Relaxed point defects in TlNa2VO4 (I-42m)

Each is one defect in a periodic cell, named by the atoms that it adds and removes. Nearby atoms may have rearranged, and its site needn't be the most stable one. Unless it was free, the lattice is the bulk crystal's, which may come from another functional.

N in place of one O atom (NNa16O31Tl8V8, charge -1), loosely relaxed in r2SCAN:
64
Lattice="5.7661 5.7661 -7.4029 5.7661 5.7661 7.4029 5.7661 -5.7661 -7.4029" pbc="T T T"
Tl 11.598 0.075 -14.379
O 10.569 -0.949 -12.216
N 12.577 1.059 -12.043
V 11.556 0.025 -11.103
Tl 8.672 2.822 -11.016
O 10.493 0.981 -10.068
Na 11.54 2.823 -9.284
Na 8.659 -0.014 -9.224
O 7.603 1.924 -8.468
O 7.707 -3.818 -8.426
O 13.439 1.915 -8.389
O 9.623 3.911 -8.432
O 9.693 -1.828 -8.308
O 15.431 3.905 -8.26
Tl 11.513 -0.007 -7.478
V 8.633 2.879 -7.452
O 9.64 1.847 -6.516
O 7.659 -1.886 -6.363
O 7.668 3.844 -6.402
O 13.394 3.857 -6.334
Na 5.695 -2.792 -5.571
Na 5.768 2.86 -5.555
Na 11.473 2.876 -5.564
Na 8.728 5.706 -5.564
Na 14.378 5.777 -5.557
Na 8.63 0.029 -5.521
O 10.643 -0.881 -4.956
O 12.626 1.106 -4.667
O 4.736 -0.971 -4.62
O 6.758 1.019 -4.596
O 10.552 4.749 -4.622
O 12.542 6.773 -4.591
Tl 8.496 -3.019 -3.883
Tl 14.435 2.917 -3.78
V 5.742 0.015 -3.629
Tl 8.578 2.913 -3.613
V 11.546 5.744 -3.628
O 10.493 0.975 -2.856
O 6.759 4.71 -2.694
O 6.718 -0.989 -2.612
O 4.751 0.996 -2.603
O 12.539 4.739 -2.629
O 10.554 6.708 -2.588
Na 8.731 -0.079 -1.879
Na 2.77 0.013 -1.881
Na 11.539 2.775 -1.883
Na 8.579 5.782 -1.885
Na 11.446 8.737 -1.884
Na 5.742 2.904 -1.82
O 7.679 1.846 -1.066
O 9.666 3.866 -1.036
Tl 5.77 -0.026 -0.149
V 8.642 2.87 -0.052
Tl 11.488 5.789 -0.144
V 2.905 2.905 0.027
V 8.646 8.646 0.059
O 7.619 3.871 0.898
O 3.891 1.882 1.019
O 9.613 1.897 0.984
O 9.632 7.616 1.05
Na 8.63 5.714 1.837
Na 5.79 2.874 1.878
V 5.796 5.794 3.579
O 6.757 4.712 4.522

N in place of one O atom (NNa16O31Tl8V8, charge +1), loosely relaxed in r2SCAN:
64
Lattice="5.7661 5.7661 -7.4029 5.7661 5.7661 7.4029 5.7661 -5.7661 -7.4029" pbc="T T T"
O 10.755 -0.744 -12.142
V 11.687 0.166 -10.992
Tl 8.67 2.862 -10.906
O 10.589 1.028 -9.976
Na 8.585 0.033 -9.208
Na 11.645 2.945 -9.247
O 7.578 1.96 -8.54
O 9.648 3.856 -8.524
O 7.65 -3.828 -8.408
O 9.608 -1.87 -8.433
O 13.42 1.912 -8.194
O 15.423 3.928 -8.106
V 8.627 2.881 -7.513
Tl 11.587 5.733 -7.267
Tl 5.719 0.066 -7.216
O 9.602 1.811 -6.578
O 7.68 3.897 -6.496
O 7.748 -1.924 -6.282
O 13.45 3.811 -6.091
Na 5.693 -2.869 -5.598
Na 11.426 2.74 -5.553
Na 8.681 5.698 -5.589
Na 14.523 5.848 -5.59
Na 8.687 0.049 -5.492
Na 5.827 3.005 -5.535
O 4.76 -0.96 -4.789
O 12.155 0.647 -4.813
O 6.726 1.007 -4.817
O 10.584 4.759 -4.815
O 12.548 6.728 -4.841
N 7.089 7.076 -4.413
Tl 8.521 -2.938 -4.064
V 5.864 -0.083 -3.802
Tl 14.453 3.021 -3.763
V 11.465 5.857 -3.828
Tl 8.598 2.943 -3.506
O 7.027 -1.222 -3.094
O 10.325 7.013 -3.115
O 12.377 4.954 -2.683
O 4.985 0.804 -2.628
O 10.513 0.933 -2.621
O 6.786 4.804 -2.6
Na 11.527 2.943 -1.857
Na 8.689 5.914 -1.88
Na 8.621 -0.119 -1.831
Na 2.928 0.046 -1.849
Na 5.739 2.838 -1.808
Na 11.361 8.64 -1.849
O 7.692 1.87 -1.148
O 9.592 3.935 -1.123
V 8.645 2.887 -0.116
Tl 5.759 5.755 -0.144
Tl 0.038 0.033 0.029
V 2.912 2.879 -0.008
V 8.657 8.641 0.226
O 9.699 1.899 0.825
O 3.963 1.847 0.913
O 7.612 3.822 0.894
O 9.649 7.616 1.211
Na 5.795 2.903 1.9
Na 8.499 5.679 1.89
O 4.354 4.351 3.159
V 5.563 5.559 3.812
O 6.732 4.735 4.743

N in place of one O atom (NNa16O31Tl8V8, atomic moments summing to 0.7 μB), loosely relaxed in r2SCAN:
64
Lattice="5.7661 5.7661 -7.4029 5.7661 5.7661 7.4029 5.7661 -5.7661 -7.4029" pbc="T T T"
N 12.544 1.034 -12.067
O 10.535 -0.968 -11.998
V 11.524 0.002 -10.974
Tl 8.646 2.882 -10.939
O 10.548 0.998 -9.94
Na 8.594 -0.009 -9.19
Na 11.581 2.943 -9.241
O 7.601 1.94 -8.531
O 9.635 3.881 -8.478
O 9.619 -1.879 -8.384
O 7.63 -3.865 -8.349
O 13.399 1.896 -8.288
O 15.411 3.905 -8.241
Tl 11.526 0.005 -7.474
V 8.62 2.88 -7.492
Tl 5.811 -5.714 -7.412
Tl 5.746 0.07 -7.263
Tl 11.588 5.771 -7.289
O 9.603 1.834 -6.535
O 7.643 3.876 -6.483
O 7.699 -1.899 -6.32
O 13.438 3.832 -6.232
Na 5.681 -2.838 -5.608
Na 11.456 2.803 -5.579
Na 8.684 5.688 -5.593
Na 14.482 5.811 -5.565
Na 8.687 0.02 -5.492
Na 5.782 2.961 -5.539
O 4.739 -0.942 -4.788
O 6.739 1.022 -4.806
O 10.584 4.753 -4.802
O 12.548 6.756 -4.82
O 12.428 0.933 -4.714
O 10.427 -1.089 -4.461
Tl 8.479 -3.008 -3.886
V 5.779 0.007 -3.782
Tl 14.373 2.895 -3.751
V 11.562 5.766 -3.798
V 11.504 -0.02 -3.62
Tl 8.627 2.903 -3.544
O 6.827 -1.046 -2.891
O 12.569 4.777 -2.8
O 10.543 6.78 -2.843
O 4.833 0.971 -2.714
O 10.569 1.028 -2.616
O 6.771 4.771 -2.573
Na 8.672 -0.082 -1.898
Na 11.57 2.953 -1.852
Na 8.697 5.852 -1.857
Na 11.418 8.68 -1.909
Na 2.932 0.059 -1.834
Na 5.733 2.852 -1.796
O 7.686 1.867 -1.132
O 9.626 3.901 -1.087
V 8.646 2.872 -0.097
V 2.894 2.879 0.032
V 8.649 8.637 0.115
O 9.669 1.869 0.863
O 7.623 3.829 0.907
O 3.935 1.859 0.97
O 9.658 7.605 1.073
Na 5.768 2.933 1.913
Na 8.54 5.711 1.851
O 6.809 4.789 4.744
